Relaxed crystal structures

Ga2Nb4O13 (C2/m), relaxed in r2SCAN:
{"group": "C2/m", "cell": {"a": 12.713, "b": 3.808, "c": 10.421, "beta": 101.54}, "sites": [["Nb", "4i", 0.3496, 0, -0.0262], ["Nb", "4i", 0.4106, 0, 0.3594], ["Ga", "4i", 0.7092, 0, 0.3883], ["O", "4i", 0.1857, 0, 0.0047], ["O", "4i", 0.876, 0, 0.3803], ["O", "4i", 0.2507, 0, 0.4116], ["O", "2b", 0.5, 0, 0], ["O", "4i", 0.385, 0, 0.1841], ["O", "4i", 0.6756, 0, 0.2021], ["O", "4i", 0.5617, 0, 0.4122]]}

Ga2IrNb3O12 (P21/c), relaxed in r2SCAN:
{"group": "P2_1/c", "cell": {"a": 5.997, "b": 4.715, "c": 14.397, "beta": 101.92}, "sites": [["Ir", "2a", 0, 0, 0], ["Nb", "2b", 0.5, 0, 0], ["Nb", "4e", 0.1674, -0.004, 0.3316], ["Ga", "4e", 0.6648, -0.0045, 0.3318], ["O", "4e", 0.0422, 0.305, 0.1016], ["O", "4e", 0.5515, 0.3016, 0.1017], ["O", "4e", 0.2224, 0.3007, 0.4319], ["O", "4e", 0.1155, 0.69, 0.2316], ["O", "4e", 0.7037, 0.2942, 0.4318], ["O", "4e", 0.6215, 0.6915, 0.2342]]}

GaNbO4 (P21/c), relaxed in r2SCAN:
{"group": "P2_1/c", "cell": {"a": 5.522, "b": 4.655, "c": 5.576, "beta": 114.11}, "sites": [["Ga", "2c", 0, 0, 0.5], ["Nb", "2b", 0.5, 0, 0], ["O", "4e", 0.1575, 0.6991, 0.3572], ["O", "4e", 0.3482, 0.1965, 0.655]]}

MgGa11Nb3O24 (Cm), relaxed in r2SCAN:
{"group": "Cm", "cell": {"a": 12.368, "b": 9.112, "c": 9.712, "beta": 124.92}, "sites": [["Nb", "2a", 0, 0, 0], ["Nb", "4b", -0.0022, 0.351, -0.0027], ["Mg", "2a", 0.2347, 0, 0.627], ["Ga", "4b", 0.2361, 0.332, 0.6284], ["Ga", "2a", 0.7653, 0, 0.3712], ["Ga", "4b", 0.7621, 0.3322, 0.3711], ["Ga", "2a", 0.4611, 0, 0.2997], ["Ga", "4b", 0.4641, 0.3328, 0.2904], ["Ga", "2a", 0.5376, 0, 0.7005], ["Ga", "4b", 0.5383, 0.335, 0.7133], ["O", "2a", 0.1065, 0, 0.6895], ["O", "4b", 0.1067, 0.3301, 0.6825], ["O", "2a", 0.896, 0, 0.3179], ["O", "4b", 0.8917, 0.3303, 0.3167], ["O", "2a", 0.1693, 0, 0.2234], ["O", "4b", 0.1696, 0.3348, 0.2228], ["O", "2a", 0.8301, 0, 0.777], ["O", "4b", 0.8361, 0.3251, 0.7832], ["O", "2a", 0.3572, 0, 0.5373], ["O", "4b", 0.3553, 0.335, 0.5444], ["O", "2a", 0.6444, 0, 0.4594], ["O", "4b", 0.6452, 0.3265, 0.4533], ["O", "2a", 0.4338, 0, 0.0935], ["O", "4b", 0.4429, 0.3384, 0.0858], ["O", "2a", 0.5694, 0, 0.9096], ["O", "4b", 0.5604, 0.3384, 0.9189]]}

Ga2TaNb3O12 (Cmmm), relaxed in r2SCAN:
{"group": "Cmmm", "cell": {"a": 6.616, "b": 6.716, "c": 9.012}, "sites": [["Nb", "2a", 0, 0, 0], ["Nb", "4k", 0, 0, 0.3158], ["Ta", "2c", 0.5, 0, 0.5], ["Ga", "4l", 0, 0.5, 0.1575], ["O", "4g", 0.2985, 0, 0], ["O", "8o", 0.3009, 0, 0.3364], ["O", "4j", 0, 0.2005, 0.5], ["O", "8n", 0, 0.2141, 0.1711]]}

Ga2TaNb3O12 (Cmm2), relaxed in r2SCAN:
{"group": "Cmm2", "cell": {"a": 6.608, "b": 6.715, "c": 9.041}, "sites": [["Nb", "2a", 0, 0, 0.0145], ["Nb", "2a", 0, 0, 0.3173], ["Nb", "2a", 0, 0, 0.6837], ["Ta", "2b", 0, 0.5, 0.4996], ["Ga", "2b", 0, 0.5, 0.1558], ["Ga", "2b", 0, 0.5, 0.8407], ["O", "4d", 0.2982, 0, -0.0029], ["O", "4d", 0.3003, 0, 0.3382], ["O", "4d", 0.3024, 0, 0.6653], ["O", "4e", 0, 0.201, 0.5044], ["O", "4e", 0, 0.219, 0.171], ["O", "4e", 0, 0.2073, 0.828]]}

Ga2TaNb3O12 (C2/m), relaxed in r2SCAN:
{"group": "C2/m", "cell": {"a": 9.009, "b": 6.623, "c": 9.041, "beta": 131.93}, "sites": [["Nb", "2a", 0, 0, 0], ["Nb", "4i", -0.0043, 0, 0.3478], ["Ta", "2d", 0, 0.5, 0.5], ["Ga", "4i", 0.5125, 0, 0.8505], ["O", "4g", 0, 0.2988, 0], ["O", "8j", -0.0023, 0.3017, 0.3355], ["O", "4i", 0.2228, 0, 0.6462], ["O", "4i", 0.2021, 0, 0.3001], ["O", "4i", 0.1987, 0, 0.9687]]}

Ga2TaNb3O12 (Cm), relaxed in r2SCAN:
{"group": "Cm", "cell": {"a": 9.01, "b": 6.62, "c": 9.033, "beta": 131.83}, "sites": [["Nb", "2a", 0.008, 0, 0.013], ["Nb", "2a", -0.0063, 0, 0.3434], ["Nb", "2a", 0.0035, 0, 0.6496], ["Ta", "2a", 0.5131, 0, 0.5084], ["Ga", "2a", 0.5092, 0, 0.848], ["Ga", "2a", 0.4845, 0, 0.1474], ["O", "4b", -0.0022, 0.2988, -0.0016], ["O", "4b", -0.0046, 0.302, 0.3326], ["O", "4b", 0.0009, 0.3017, 0.6621], ["O", "2a", 0.2206, 0, 0.6438], ["O", "2a", 0.7762, 0, 0.3527], ["O", "2a", 0.2058, 0, 0.3028], ["O", "2a", 0.8013, 0, 0.7005], ["O", "2a", 0.1937, 0, 0.9638], ["O", "2a", 0.7965, 0, 0.0267]]}

ZnGa5Al6Nb3O24 (Cm), relaxed in r2SCAN:
{"group": "Cm", "cell": {"a": 12.108, "b": 8.915, "c": 9.578, "beta": 124.75}, "sites": [["Nb", "2a", 0, 0, 0], ["Nb", "4b", -0.001, 0.3503, -0.0017], ["Al", "2a", 0.2378, 0, 0.6236], ["Al", "4b", 0.2388, 0.3346, 0.6243], ["Al", "2a", 0.7613, 0, 0.3747], ["Al", "4b", 0.7606, 0.3319, 0.3699], ["Zn", "2a", 0.4583, 0, 0.294], ["Ga", "4b", 0.4589, 0.3316, 0.291], ["Ga", "2a", 0.5375, 0, 0.6933], ["Ga", "4b", 0.5401, 0.3335, 0.7082], ["O", "2a", 0.1115, 0, 0.6773], ["O", "4b", 0.1127, 0.3308, 0.6772], ["O", "2a", 0.8878, 0, 0.3203], ["O", "4b", 0.8858, 0.3259, 0.3249], ["O", "2a", 0.1685, 0, 0.2286], ["O", "4b", 0.1657, 0.3355, 0.2285], ["O", "2a", 0.8311, 0, 0.7731], ["O", "4b", 0.831, 0.3328, 0.7663], ["O", "2a", 0.351, 0, 0.5389], ["O", "4b", 0.3536, 0.3338, 0.5433], ["O", "2a", 0.655, 0, 0.4649], ["O", "4b", 0.6476, 0.334, 0.4554], ["O", "2a", 0.4149, 0, 0.0674], ["O", "4b", 0.436, 0.3365, 0.0824], ["O", "2a", 0.5698, 0, 0.9054], ["O", "4b", 0.5647, 0.3382, 0.9168]]}

MgGa6Al5Nb3O24 (Cm), relaxed in r2SCAN:
{"group": "Cm", "cell": {"a": 12.128, "b": 8.966, "c": 9.614, "beta": 125.02}, "sites": [["Nb", "2a", 0, 0, 0], ["Nb", "4b", -0.0014, 0.3496, -0.0016], ["Mg", "2a", 0.2376, 0, 0.6271], ["Al", "4b", 0.2377, 0.3335, 0.6248], ["Al", "2a", 0.7637, 0, 0.3735], ["Al", "4b", 0.7607, 0.3321, 0.373], ["Ga", "2a", 0.4589, 0, 0.2998], ["Ga", "4b", 0.4617, 0.3325, 0.2918], ["Ga", "2a", 0.54, 0, 0.6995], ["Ga", "4b", 0.54, 0.3333, 0.7133], ["O", "2a", 0.1095, 0, 0.6898], ["O", "4b", 0.1109, 0.3304, 0.6772], ["O", "2a", 0.8927, 0, 0.324], ["O", "4b", 0.8866, 0.3307, 0.3195], ["O", "2a", 0.1684, 0, 0.2309], ["O", "4b", 0.1707, 0.3352, 0.2293], ["O", "2a", 0.8305, 0, 0.7694], ["O", "4b", 0.8375, 0.3181, 0.7786], ["O", "2a", 0.3561, 0, 0.5336], ["O", "4b", 0.353, 0.335, 0.5425], ["O", "2a", 0.6471, 0, 0.4593], ["O", "4b", 0.6471, 0.3218, 0.4528], ["O", "2a", 0.4277, 0, 0.0898], ["O", "4b", 0.4368, 0.3382, 0.0835], ["O", "2a", 0.5737, 0, 0.9113], ["O", "4b", 0.5684, 0.3381, 0.9242]]}

MgGa4Al7Nb3O24 (Cm), relaxed in r2SCAN:
{"group": "Cm", "cell": {"a": 12.044, "b": 8.933, "c": 9.574, "beta": 124.9}, "sites": [["Nb", "2a", 0, 0, 0], ["Nb", "4b", -0.0016, 0.3497, -0.0018], ["Mg", "2a", 0.2383, 0, 0.6272], ["Al", "4b", 0.2354, 0.3342, 0.6238], ["Al", "2a", 0.7633, 0, 0.3731], ["Al", "4b", 0.7631, 0.333, 0.3742], ["Al", "2a", 0.4604, 0, 0.2986], ["Ga", "4b", 0.4611, 0.331, 0.2916], ["Al", "2a", 0.5385, 0, 0.6999], ["Ga", "4b", 0.5407, 0.3318, 0.7134], ["O", "2a", 0.1097, 0, 0.69], ["O", "4b", 0.1078, 0.3372, 0.6776], ["O", "2a", 0.893, 0, 0.324], ["O", "4b", 0.8901, 0.3375, 0.3196], ["O", "2a", 0.1688, 0, 0.2322], ["O", "4b", 0.1723, 0.3338, 0.2281], ["O", "2a", 0.8304, 0, 0.7678], ["O", "4b", 0.8354, 0.3169, 0.7797], ["O", "2a", 0.3612, 0, 0.5389], ["O", "4b", 0.3529, 0.3347, 0.5417], ["O", "2a", 0.6422, 0, 0.4539], ["O", "4b", 0.6473, 0.3218, 0.4535], ["O", "2a", 0.4315, 0, 0.0973], ["O", "4b", 0.4356, 0.3382, 0.0826], ["O", "2a", 0.5688, 0, 0.9025], ["O", "4b", 0.5696, 0.3377, 0.925]]}

MgGa6Al5Nb3O24 (Cm), relaxed in r2SCANh:
{"group": "Cm", "cell": {"a": 12.082, "b": 8.953, "c": 9.582, "beta": 124.98}, "sites": [["Nb", "2a", 0, 0, 0], ["Nb", "4b", -0.0015, 0.3507, -0.0017], ["Mg", "2a", 0.2374, 0, 0.6269], ["Al", "4b", 0.2378, 0.3333, 0.6249], ["Al", "2a", 0.7637, 0, 0.3736], ["Al", "4b", 0.7606, 0.332, 0.3729], ["Ga", "2a", 0.4589, 0, 0.3002], ["Ga", "4b", 0.4616, 0.3325, 0.2915], ["Ga", "2a", 0.5401, 0, 0.6991], ["Ga", "4b", 0.54, 0.3333, 0.7134], ["O", "2a", 0.1093, 0, 0.6899], ["O", "4b", 0.1108, 0.3302, 0.6773], ["O", "2a", 0.893, 0, 0.3238], ["O", "4b", 0.8867, 0.3305, 0.3195], ["O", "2a", 0.1683, 0, 0.2308], ["O", "4b", 0.1705, 0.3354, 0.2292], ["O", "2a", 0.8306, 0, 0.7696], ["O", "4b", 0.8378, 0.3185, 0.7785], ["O", "2a", 0.3562, 0, 0.5333], ["O", "4b", 0.3531, 0.335, 0.5426], ["O", "2a", 0.647, 0, 0.4596], ["O", "4b", 0.647, 0.3217, 0.4526], ["O", "2a", 0.4274, 0, 0.09], ["O", "4b", 0.4373, 0.3383, 0.0833], ["O", "2a", 0.5741, 0, 0.9111], ["O", "4b", 0.5678, 0.3384, 0.9243]]}
